Relaxed structures: Zr2Ag3

Biaxial strain was applied to Zr2Ag3 in the (100) plane. Positive strain is tensile. The atoms and the rest of the lattice relaxed, so that the only stress is the imposed one.

Zr2Ag3 (P4/nmm), relaxed in HSE06:
{"group": "P4/nmm", "origin": 2, "cell": {"a": 3.525, "c": 15.625}, "sites": [["Ag", "2c", 0.25, 0.25, 0.1619], ["Ag", "2c", 0.25, 0.25, 0.5451], ["Ag", "2c", 0.25, 0.25, 0.7451], ["Zr", "2c", 0.25, 0.25, 0.3538], ["Zr", "2c", 0.25, 0.25, 0.94]]}

Zr2Ag3 (P4/nmm), -2% biaxial strain in the (100) plane, relaxed in r2SCAN:
{"group": "Pmmn", "origin": 2, "cell": {"a": 3.445, "b": 3.631, "c": 15.323}, "sites": [["Ag", "2b", 0.25, 0.75, 0.2549], ["Ag", "2b", 0.25, 0.75, 0.4547], ["Ag", "2b", 0.25, 0.75, 0.8388], ["Zr", "2b", 0.25, 0.75, 0.0604], ["Zr", "2b", 0.25, 0.75, 0.6462]]}

Zr2Ag3 (P4/nmm), -2% biaxial strain in the (100) plane, relaxed in PBEsol:
{"group": "Pmmn", "origin": 2, "cell": {"a": 3.415, "b": 3.601, "c": 15.122}, "sites": [["Ag", "2b", 0.25, 0.75, 0.2549], ["Ag", "2b", 0.25, 0.75, 0.4545], ["Ag", "2b", 0.25, 0.75, 0.8391], ["Zr", "2b", 0.25, 0.75, 0.0604], ["Zr", "2b", 0.25, 0.75, 0.6461]]}

Zr2Ag3 (P4/nmm), -2% biaxial strain in the (100) plane, relaxed in HSE06:
{"group": "Pmmn", "origin": 2, "cell": {"a": 3.454, "b": 3.637, "c": 15.313}, "sites": [["Ag", "2b", 0.25, 0.75, 0.2554], ["Ag", "2b", 0.25, 0.75, 0.4545], ["Ag", "2b", 0.25, 0.75, 0.8386], ["Zr", "2b", 0.25, 0.75, 0.0601], ["Zr", "2b", 0.25, 0.75, 0.6461]]}

Zr2Ag3 (P4/nmm), -1% biaxial strain in the (100) plane, relaxed in r2SCAN:
{"group": "Pmmn", "origin": 2, "cell": {"a": 3.48, "b": 3.572, "c": 15.48}, "sites": [["Ag", "2b", 0.25, 0.75, 0.2545], ["Ag", "2b", 0.25, 0.75, 0.455], ["Ag", "2b", 0.25, 0.75, 0.8385], ["Zr", "2b", 0.25, 0.75, 0.0603], ["Zr", "2b", 0.25, 0.75, 0.6462]]}

Zr2Ag3 (P4/nmm), -1% biaxial strain in the (100) plane, relaxed in PBEsol:
{"group": "Pmmn", "origin": 2, "cell": {"a": 3.45, "b": 3.543, "c": 15.276}, "sites": [["Ag", "2b", 0.25, 0.75, 0.2547], ["Ag", "2b", 0.25, 0.75, 0.4548], ["Ag", "2b", 0.25, 0.75, 0.8388], ["Zr", "2b", 0.25, 0.75, 0.0604], ["Zr", "2b", 0.25, 0.75, 0.6461]]}

Zr2Ag3 (P4/nmm), -1% biaxial strain in the (100) plane, relaxed in HSE06:
{"group": "Pmmn", "origin": 2, "cell": {"a": 3.489, "b": 3.58, "c": 15.469}, "sites": [["Ag", "2b", 0.25, 0.75, 0.2551], ["Ag", "2b", 0.25, 0.75, 0.4547], ["Ag", "2b", 0.25, 0.75, 0.8383], ["Zr", "2b", 0.25, 0.75, 0.06], ["Zr", "2b", 0.25, 0.75, 0.6462]]}

Zr2Ag3 (P4/nmm), +1% biaxial strain in the (100) plane, relaxed in r2SCAN:
{"group": "Pmmn", "origin": 2, "cell": {"a": 3.46, "b": 3.55, "c": 15.792}, "sites": [["Ag", "2b", 0.25, 0.75, 0.254], ["Ag", "2b", 0.25, 0.75, 0.4554], ["Ag", "2b", 0.25, 0.75, 0.8381], ["Zr", "2b", 0.25, 0.75, 0.0602], ["Zr", "2b", 0.25, 0.75, 0.6463]]}

Zr2Ag3 (P4/nmm), +1% biaxial strain in the (100) plane, relaxed in PBEsol:
{"group": "Pmmn", "origin": 2, "cell": {"a": 3.429, "b": 3.52, "c": 15.585}, "sites": [["Ag", "2b", 0.25, 0.75, 0.2541], ["Ag", "2b", 0.25, 0.75, 0.4552], ["Ag", "2b", 0.25, 0.75, 0.8384], ["Zr", "2b", 0.25, 0.75, 0.0603], ["Zr", "2b", 0.25, 0.75, 0.6462]]}

Zr2Ag3 (P4/nmm), +1% biaxial strain in the (100) plane, relaxed in HSE06:
{"group": "Pmmn", "origin": 2, "cell": {"a": 3.472, "b": 3.56, "c": 15.782}, "sites": [["Ag", "2b", 0.25, 0.75, 0.2547], ["Ag", "2b", 0.25, 0.75, 0.455], ["Ag", "2b", 0.25, 0.75, 0.8379], ["Zr", "2b", 0.25, 0.75, 0.0599], ["Zr", "2b", 0.25, 0.75, 0.6463]]}

Zr2Ag3 (P4/nmm), +2% biaxial strain in the (100) plane, relaxed in r2SCAN:
{"group": "Pmmn", "origin": 2, "cell": {"a": 3.408, "b": 3.585, "c": 15.949}, "sites": [["Ag", "2b", 0.25, 0.75, 0.2538], ["Ag", "2b", 0.25, 0.75, 0.4555], ["Ag", "2b", 0.25, 0.75, 0.8379], ["Zr", "2b", 0.25, 0.75, 0.0601], ["Zr", "2b", 0.25, 0.75, 0.6463]]}

Zr2Ag3 (P4/nmm), +2% biaxial strain in the (100) plane, relaxed in PBEsol:
{"group": "Pmmn", "origin": 2, "cell": {"a": 3.375, "b": 3.555, "c": 15.739}, "sites": [["Ag", "2b", 0.25, 0.75, 0.2539], ["Ag", "2b", 0.25, 0.75, 0.4553], ["Ag", "2b", 0.25, 0.75, 0.8382], ["Zr", "2b", 0.25, 0.75, 0.0602], ["Zr", "2b", 0.25, 0.75, 0.6462]]}

Zr2Ag3 (P4/nmm), +2% biaxial strain in the (100) plane, relaxed in HSE06:
{"group": "Pmmn", "origin": 2, "cell": {"a": 3.423, "b": 3.595, "c": 15.938}, "sites": [["Ag", "2b", 0.25, 0.75, 0.2547], ["Ag", "2b", 0.25, 0.75, 0.4551], ["Ag", "2b", 0.25, 0.75, 0.8378], ["Zr", "2b", 0.25, 0.75, 0.0596], ["Zr", "2b", 0.25, 0.75, 0.6462]]}

Zr2Ag3 (P4/nmm), +2% biaxial strain in the (100) plane, other dimensions held, relaxed in r2SCAN:
{"group": "Pmmn", "origin": 2, "cell": {"a": 3.515, "b": 3.585, "c": 15.949}, "sites": [["Ag", "2b", 0.25, 0.75, 0.2544], ["Ag", "2b", 0.25, 0.75, 0.4553], ["Ag", "2b", 0.25, 0.75, 0.8379], ["Zr", "2b", 0.25, 0.75, 0.0603], ["Zr", "2b", 0.25, 0.75, 0.6462]]}

Zr2Ag3 (P4/nmm), +2% biaxial strain in the (100) plane, other dimensions held, relaxed in PBEsol:
{"group": "Pmmn", "origin": 2, "cell": {"a": 3.485, "b": 3.555, "c": 15.739}, "sites": [["Ag", "2b", 0.25, 0.75, 0.2547], ["Ag", "2b", 0.25, 0.75, 0.4551], ["Ag", "2b", 0.25, 0.75, 0.8382], ["Zr", "2b", 0.25, 0.75, 0.0604], ["Zr", "2b", 0.25, 0.75, 0.6461]]}

Zr2Ag3 (P4/nmm), +2% biaxial strain in the (100) plane, other dimensions held, relaxed in HSE06:
{"group": "Pmmn", "origin": 2, "cell": {"a": 3.525, "b": 3.595, "c": 15.938}, "sites": [["Ag", "2b", 0.25, 0.75, 0.2551], ["Ag", "2b", 0.25, 0.75, 0.4549], ["Ag", "2b", 0.25, 0.75, 0.8379], ["Zr", "2b", 0.25, 0.75, 0.0598], ["Zr", "2b", 0.25, 0.75, 0.6462]]}
